Relaxed surfaces of YPrCo2I (P-6m2)

Miller indices refer to the conventional cell with roughly a = 3.9 Å, c = 16.8 Å. A slab's termination, or an adsorbate's site, needn't be the most stable one. Unless it was free, the lattice is the bulk crystal's, which may come from another functional.

A (0001) slab (4 Co, 2 I, 2 Pr and 2 Y atoms, net moment 0.3 μB), relaxed in PBEsol with the first 4 atoms held:
10
Lattice="3.8975 0 0 -1.9487 3.3753 0 0 0 30.3138" pbc="T T F"
Co 1.949 1.125 11.922
Co 0 2.25 11.93
Pr 0 0 13.85
I 1.949 1.125 16.358
I 0 2.25 7.938
Y 0 0 10.071
Pr 0 0 18.861
Co 1.949 1.125 20.791
Co 0 2.25 20.807
Y 0 0 22.449

A (11-22) slab (24 Co, 12 I, 12 Pr and 12 Y atoms), relaxed in PBEsol:
60
Lattice="6.7506 0 0 0 17.5933 0 0 0 27.7978" pbc="T T F"
Y 6.735 2.39 8.032
Co 2.274 3.976 8.32
Co 4.513 3.97 8.316
Pr 6.705 5.772 8.502
I 4.578 8.451 8.753
I 5.655 17.186 8.941
Pr 6.675 11.022 9.662
Y 3.42 1.936 9.759
Co 1.144 3.637 10.15
Co 5.65 3.654 10.165
Co 2.237 12.671 10.238
Pr 3.399 5.556 10.342
Co 4.473 12.722 10.253
Y 6.736 14.37 10.615
I 1.077 7.991 10.827
I 2.249 16.749 10.967
Pr 3.384 10.409 11.409
Y 0.012 1.48 11.641
Co 2.271 3.231 12.027
Co 4.509 3.211 12.024
Co 1.104 12.249 12.05
Co 5.625 12.24 12.045
Pr 0.028 5.094 12.439
Y 3.346 13.961 12.386
I 4.472 7.516 12.876
I 5.617 16.308 12.947
Y 3.349 1.067 13.452
Pr 0.022 9.912 13.479
Co 1.12 2.78 13.894
Co 5.636 2.781 13.898
Co 2.261 11.79 13.9
Co 4.495 11.791 13.904
Pr 3.397 4.659 14.318
Y 6.724 13.503 14.346
I 1.097 7.055 14.922
I 2.242 15.856 14.851
Y 6.722 0.61 15.412
Pr 3.403 9.477 15.359
Co 4.479 2.322 15.748
Co 2.25 2.331 15.753
Co 5.647 11.34 15.771
Co 1.134 11.36 15.774
Y 3.387 13.09 16.157
Pr 0.009 4.162 16.389
I 5.624 15.416 16.831
I 4.452 6.58 16.971
Y 3.361 0.201 17.183
Co 1.098 1.849 17.545
Pr 0.024 9.015 17.456
Co 5.613 1.901 17.56
Co 2.275 10.917 17.633
Co 4.52 10.934 17.647
Y 0.044 12.635 18.038
Pr 3.299 3.549 18.136
I 2.279 14.978 18.857
I 1.203 6.12 19.045
Pr 3.33 8.799 19.295
Co 1.137 10.6 19.482
Co 5.649 10.595 19.478
Y 3.36 12.181 19.766

A (10-13) slab (16 Co, 8 I, 8 Pr and 8 Y atoms, net moment 1.4 μB), relaxed in PBEsol with the first 17 atoms held:
40
Lattice="3.8975 0 0 1.9487 19.9216 0 0 0 26.2248" pbc="T T F"
Pr 1.949 0.08 11.043
Co 1.949 17.777 11.037
I 3.897 2.812 11.35
I 3.897 12.487 11.834
Co 3.897 17.198 12.002
Y 1.949 15.128 12.086
Co 1.949 7.197 12.631
Y 3.897 9.275 12.551
Pr 1.949 4.401 13.594
Co 3.897 6.632 13.604
Co 3.897 16.061 13.943
Pr 1.949 18.286 13.95
I 1.949 1.097 14.256
I 1.949 10.772 14.741
Co 1.949 15.483 14.908
Y 3.897 13.412 14.993
Y 1.949 7.559 15.458
Pr 1.949 8.076 7.765
Co 3.897 10.031 7.935
I 1.949 4.633 8.147
Pr 3.897 1.763 8.16
Co 3.897 19.745 8.376
I 1.949 14.322 8.828
Co 1.949 18.978 9.157
Y 3.897 16.839 9.261
Y 1.949 11.01 9.619
Co 3.897 8.896 9.784
Pr 3.897 6.113 10.632
Co 1.949 8.329 10.729
Co 3.897 5.48 15.485
Co 1.949 4.901 16.411
Pr 3.897 2.597 16.702
Co 1.949 14.297 16.803
Pr 3.897 16.505 16.855
I 1.949 19.137 17.317
Co 3.897 13.556 17.589
Y 1.949 11.738 17.753
I 3.898 9.038 17.885
Y 3.897 5.73 18.246
Co 1.949 3.843 18.3

A (0001) slab (8 Co, 4 I, 4 Pr and 4 Y atoms), relaxed in PBEsol:
20
Lattice="3.8975 0 0 0 6.7506 0 0 0 32.7162" pbc="T T F"
I 1.949 5.611 7.917
Y 1.949 3.451 10.239
Y 0 6.684 10.194
Co 1.949 1.123 11.912
Co 0 2.24 11.857
Co 0 4.51 11.942
Co 1.949 5.644 12.002
Pr 1.949 3.357 13.839
Pr 0 0.011 13.858
I 0 4.499 16.349
I 1.949 1.124 16.367
Pr 1.949 3.386 18.858
Pr 0 6.732 18.877
Co 0 2.268 20.714
Co 1.949 1.135 20.775
Co 0 4.498 20.804
Co 1.949 5.615 20.86
Y 0 0.075 22.478
Y 1.949 3.308 22.523
I 0 2.236 24.8

A (11-23) slab (24 Co, 12 I, 12 Pr and 12 Y atoms, net moment 0.1 μB), relaxed in PBEsol with the first 23 atoms held:
60
Lattice="6.7506 0 0 3.3753 18.1249 0 0 0 26.9223" pbc="T T F"
Y 6.751 1.017 11.469
I 7.876 7.491 11.617
Y 6.751 13.965 11.764
Co 2.25 2.671 12.033
Co 4.5 2.664 12.03
Pr 3.375 9.866 12.426
I 9.001 16.239 12.539
Pr 6.751 4.488 12.652
Co 5.626 11.682 13.045
Co 7.876 11.69 13.047
Y 3.375 0.388 13.314
I 4.5 6.862 13.461
Y 3.375 13.337 13.609
Co 1.125 2.035 13.875
Co 5.626 2.043 13.877
Pr 6.751 9.237 14.27
I 5.626 15.611 14.383
Pr 3.375 3.859 14.497
Co 2.25 11.054 14.889
Co 4.5 11.061 14.892
Y 3.375 17.885 15.158
I 7.876 6.234 15.306
Y 6.751 12.708 15.453
Y 6.727 2.311 7.975
Co 4.505 3.856 8.445
Co 2.271 3.857 8.452
I 9.049 17.543 8.614
Pr 3.408 11.414 8.745
Pr 6.728 5.598 8.867
I 4.498 8.27 9.372
Co 5.617 12.91 9.463
Co 7.85 12.939 9.481
Y 3.413 1.65 9.654
Y 3.377 14.588 10.017
Co 1.138 3.301 10.223
Co 5.639 3.32 10.232
Pr 6.737 10.564 10.526
I 5.638 16.887 10.611
Pr 3.385 5.158 10.687
Co 4.486 12.329 11.24
Co 9.008 12.324 11.216
Co 2.255 1.433 15.704
Co 4.481 1.408 15.693
Pr 3.408 8.519 16.212
I 9.016 14.952 16.326
Pr 6.744 3.204 16.496
Co 5.656 10.351 16.673
Co 7.891 10.379 16.686
Y 6.757 17.3 16.922
I 4.458 5.496 17.3
Y 3.426 12.023 17.271
Co 1.101 0.768 17.423
Co 5.624 0.823 17.442
Pr 6.831 7.918 18.1
Pr 3.297 2.448 18.194
I 5.689 14.223 18.315
Co 2.292 9.787 18.434
Co 4.53 9.763 18.441
Y 6.733 11.305 18.934
I 1.095 4.792 19.226

A (11-21) slab (24 Co, 12 I, 12 Pr and 12 Y atoms), relaxed in PBEsol with the first 22 atoms held:
60
Lattice="6.7506 0 0 3.3753 17.2665 0 0 0 26.9066" pbc="T T F"
Y 3.375 14.44 11.381
I 5.626 16.827 11.653
Y 6.751 1.947 11.924
Co 2.25 3.684 12.121
Co 4.5 3.676 12.12
Pr 6.751 5.591 12.338
I 4.5 8.083 12.621
Pr 6.751 10.576 12.904
Co 4.5 12.491 13.121
Co 9.001 12.483 13.12
Y 6.751 14.22 13.318
I 9.001 16.607 13.589
Y 3.375 1.727 13.86
Co 1.125 3.456 14.056
Co 5.626 3.464 14.057
Pr 3.375 5.371 14.274
I 7.876 7.863 14.557
Pr 3.375 10.356 14.84
Co 5.626 12.263 15.057
Co 7.876 12.271 15.058
Y 3.375 14 15.254
I 5.626 16.387 15.525
I 2.3 0.047 7.691
Y 6.873 2.369 8.237
Co 2.302 4.142 8.38
Co 4.529 4.061 8.369
Pr 6.71 5.855 8.372
I 4.582 8.57 8.38
Pr 6.683 11.219 8.985
Co 8.988 12.931 9.371
Co 4.47 12.968 9.381
Y 6.705 14.682 9.505
I 9.027 17.032 9.657
Y 3.399 2.133 9.93
Co 1.144 3.893 10.214
Co 5.649 3.91 10.22
Pr 3.409 5.846 10.248
I 7.835 8.327 10.469
Pr 3.379 10.81 10.806
Co 5.634 12.698 11.208
Co 7.856 12.718 11.211
Y 6.739 1.529 15.815
Co 2.248 3.277 15.961
Co 4.499 3.275 15.964
Pr 6.766 5.169 16.364
I 4.445 7.618 16.699
Pr 6.76 10.088 16.935
Co 4.497 12.016 16.961
Co 9.008 12.005 16.952
Y 6.773 13.736 17.161
Y 3.414 1.406 17.569
Co 1.116 3.013 17.807
Co 5.641 3.087 17.813
I 8.954 16.191 17.765
Pr 3.308 4.777 18.202
I 7.933 7.386 18.811
Pr 3.321 10.047 18.811
Co 5.632 11.849 18.809
Co 7.868 11.859 18.817
Y 3.349 13.441 18.963

A (10-12) slab (16 Co, 8 I, 8 Pr and 8 Y atoms, net moment 0.8 μB), relaxed in PBEsol with the first 16 atoms held:
40
Lattice="3.8975 0 0 0 18.4365 0 0 0 27.1812" pbc="T T F"
Y 0 18.2 11.331
Pr 1.949 9.081 11.37
I 1.949 15.553 11.498
I 1.949 5.923 12.545
Pr 0 3.176 12.674
Y 1.949 12.493 12.712
Co 1.949 0.978 13.018
Co 0 10.455 13.119
Co 0 0.559 14.062
Co 1.949 10.05 14.169
Pr 0 7.845 14.511
Y 1.949 16.964 14.472
I 0 14.317 14.639
I 0 4.687 15.686
Pr 1.949 1.94 15.814
Y 0 11.257 15.853
Co 0 2.968 7.913
Co 1.949 12.547 8.037
Pr 0 10.567 8.192
Y 1.949 1.022 8.338
I 0 16.902 8.259
I 0 7.304 9.105
Pr 1.949 4.446 9.363
Y 0 13.763 9.552
Co 0 2.299 9.97
Co 1.949 11.697 10.037
Co 1.949 1.806 10.955
Co 0 11.288 11.066
Co 0 18.189 16.143
Co 1.949 9.194 16.21
Co 1.949 17.7 17.131
Co 0 8.766 17.215
Y 0 15.709 17.611
Pr 1.949 6.526 17.863
I 1.949 13.021 18.006
Y 1.949 9.866 18.894
Pr 0 0.546 18.954
I 1.949 3.242 18.997
Co 0 8.002 19.246
Co 1.949 16.926 19.166

A (10-10) slab (16 Co, 8 I, 8 Pr and 8 Y atoms), relaxed in PBEsol with the first 14 atoms held:
40
Lattice="3.8975 0 0 0 17.1562 0 0 0 27.9361" pbc="T T F"
Y 0 2.402 12.28
Pr 0 6.07 12.28
Pr 0 11.087 12.28
Y 0 14.754 12.28
I 1.949 0 13.406
Co 1.949 4.15 13.406
Co 1.949 13.006 13.406
Co 0 4.142 14.531
I 0 8.578 14.531
Co 0 13.014 14.531
Y 1.949 2.402 15.656
Pr 1.949 6.07 15.656
Pr 1.949 11.087 15.656
Y 1.949 14.754 15.656
I 0 8.579 7.422
Co 0 4.194 7.912
Co 0 12.963 7.912
Pr 1.949 6.111 8.706
Pr 1.949 11.046 8.706
Y 1.949 2.581 8.964
Y 1.949 14.576 8.964
I 0 0.001 9.75
Co 0 4.272 10.083
Co 0 12.885 10.083
I 1.949 8.578 11.027
Co 1.949 4.173 11.182
Co 1.949 12.983 11.183
I 0 0 16.787
Co 0 4.146 16.761
Co 0 13.01 16.762
Co 1.949 4.054 17.865
Co 1.949 13.103 17.865
I 1.949 8.578 18.262
Y 0 2.327 19.047
Y 0 14.83 19.047
Pr 0 5.85 19.117
Pr 0 11.307 19.117
Co 1.949 4.056 20.047
Co 1.949 13.101 20.046
I 1.949 0.001 20.325

A (11-20) slab (24 Co, 12 I, 12 Pr and 12 Y atoms), relaxed in PBEsol:
60
Lattice="6.7506 0 0 0 17.1562 0 0 0 25.3037" pbc="T T F"
I 4.571 8.578 7.374
I 2.127 0 7.545
Pr 6.693 5.911 7.71
Pr 6.693 11.245 7.71
Co 4.508 4.116 7.913
Co 2.274 4.2 7.915
Co 2.274 12.956 7.915
Co 4.508 13.04 7.913
Y 0.078 2.473 7.98
Y 0.078 14.683 7.98
I 1.074 8.578 9.507
Pr 3.402 6.111 9.558
Pr 3.402 11.045 9.558
I 5.591 0 9.67
Y 3.356 2.424 9.7
Y 3.356 14.732 9.7
Co 1.128 4.182 9.782
Co 5.634 4.185 9.779
Co 1.128 12.973 9.782
Co 5.634 12.971 9.779
I 4.476 8.578 11.613
I 2.221 0 11.659
Y 6.739 2.434 11.732
Co 2.267 4.194 11.692
Co 4.499 4.189 11.687
Pr 0.024 6.115 11.691
Pr 0.024 11.041 11.691
Co 2.267 12.962 11.692
Co 4.499 12.967 11.687
Y 6.739 14.722 11.732
I 5.596 0 13.644
Y 3.363 2.434 13.571
Co 1.124 4.189 13.617
Co 5.642 4.194 13.611
Pr 3.399 6.115 13.613
Pr 3.399 11.041 13.613
Co 1.124 12.967 13.617
Co 5.642 12.962 13.611
Y 3.363 14.722 13.572
I 1.101 8.578 13.691
Co 2.259 4.185 15.525
Co 4.503 4.182 15.522
Co 2.259 12.971 15.525
Co 4.503 12.973 15.522
I 2.216 0 15.633
Y 6.732 2.424 15.603
Y 6.731 14.732 15.604
Pr 0.027 6.111 15.746
Pr 0.027 11.045 15.746
I 4.449 8.578 15.796
Y 3.453 2.473 17.324
Y 3.453 14.683 17.324
Co 1.132 4.116 17.39
Co 5.649 4.2 17.388
Co 1.132 13.04 17.391
Co 5.649 12.956 17.389
Pr 3.318 5.911 17.594
Pr 3.318 11.245 17.594
I 5.502 0 17.759
I 1.196 8.578 17.929

A (11-23) slab (24 Co, 12 I, 12 Pr and 12 Y atoms, net moment 0.2 μB), relaxed in PBEsol with the first 23 atoms held:
60
Lattice="6.7506 0 0 3.3753 18.1249 0 0 0 26.361" pbc="T T F"
Co 4.5 12.318 11.203
Co 9.001 12.311 11.2
Y 6.751 1.017 11.469
I 7.876 7.491 11.617
Y 6.751 13.965 11.764
Co 2.25 2.671 12.033
Co 4.5 2.664 12.03
Pr 3.375 9.866 12.426
I 9.001 16.239 12.539
Pr 6.751 4.488 12.652
Co 5.626 11.682 13.045
Co 7.876 11.69 13.047
Y 3.375 0.388 13.314
I 4.5 6.862 13.461
Y 3.375 13.337 13.609
Co 1.125 2.035 13.875
Co 5.626 2.043 13.877
Pr 6.751 9.237 14.27
I 5.626 15.611 14.383
Pr 3.375 3.859 14.497
Co 2.25 11.054 14.889
Co 4.5 11.061 14.892
Y 3.375 17.885 15.158
I 7.856 8.967 7.72
Y 6.742 2.447 7.986
Y 6.755 14.763 8.164
Co 2.286 3.956 8.486
Co 4.529 3.977 8.477
I 8.972 17.539 8.49
Pr 3.273 11.416 8.631
Pr 6.827 5.822 8.817
Co 5.572 13 9.437
Co 7.89 13.061 9.456
Y 3.424 1.733 9.643
I 4.455 8.264 9.614
Y 3.374 14.596 9.967
Co 1.139 3.36 10.239
Co 5.657 3.369 10.247
Pr 6.736 10.516 10.467
I 5.658 16.895 10.493
Pr 3.418 5.22 10.7
Y 6.764 12.739 15.488
I 7.799 6.216 15.593
Co 2.254 1.392 15.706
Co 4.472 1.374 15.677
Pr 3.393 8.537 16.255
I 9.026 14.956 16.278
Pr 6.715 3.133 16.419
Co 5.693 10.366 16.637
Co 7.871 10.425 16.653
Y 6.706 17.198 16.935
Y 3.475 12.052 17.277
Co 1.086 0.765 17.438
Co 5.596 0.775 17.454
I 4.49 5.418 17.63
I 5.682 14.284 18.128
Pr 3.399 2.283 18.178
Pr 6.763 8.243 18.175
Co 2.276 9.8 18.392
Co 4.483 9.77 18.363

A (10-11) slab (16 Co, 8 I, 8 Pr and 8 Y atoms, net moment 0.4 μB), relaxed in PBEsol with the first 15 atoms held:
40
Lattice="3.8975 0 0 1.9487 17.4851 0 0 0 29.4144" pbc="T T F"
I 3.897 15.965 12.5
Pr 3.897 4.652 12.568
Co 1.949 11.683 12.804
Co 1.949 2.552 13.301
Pr 3.897 9.575 13.536
Y 3.897 13.173 14.244
Co 3.897 2.327 14.404
Co 1.949 11.241 15.011
Y 1.949 0.402 15.172
I 3.897 6.679 15.26
I 1.949 15.313 15.812
Pr 1.949 4.001 15.88
Co 3.897 11.032 16.116
Co 3.897 1.9 16.613
Pr 1.949 8.923 16.848
Co 3.897 3.572 7.924
I 3.897 8.053 8.323
Y 1.949 1.744 8.712
Pr 1.949 5.342 9.05
I 1.949 16.704 9.086
Co 3.897 12.331 9.606
Pr 1.949 10.277 10.039
Co 3.897 3.321 10.07
Y 1.949 13.774 10.911
Co 1.949 2.994 11.121
Co 3.897 11.825 11.713
I 1.949 7.359 11.816
Y 3.897 1.037 11.882
Y 1.949 12.558 17.535
Co 1.949 1.622 17.666
Co 3.897 10.597 18.27
Y 1.949 17.219 18.474
I 1.949 5.954 18.904
Pr 3.897 3.144 19.247
I 3.897 14.69 19.335
Co 1.949 10.426 19.351
Co 1.949 1.204 19.81
Pr 3.897 8.427 20.302
Y 3.897 11.824 20.802
Co 1.949 10.06 21.496
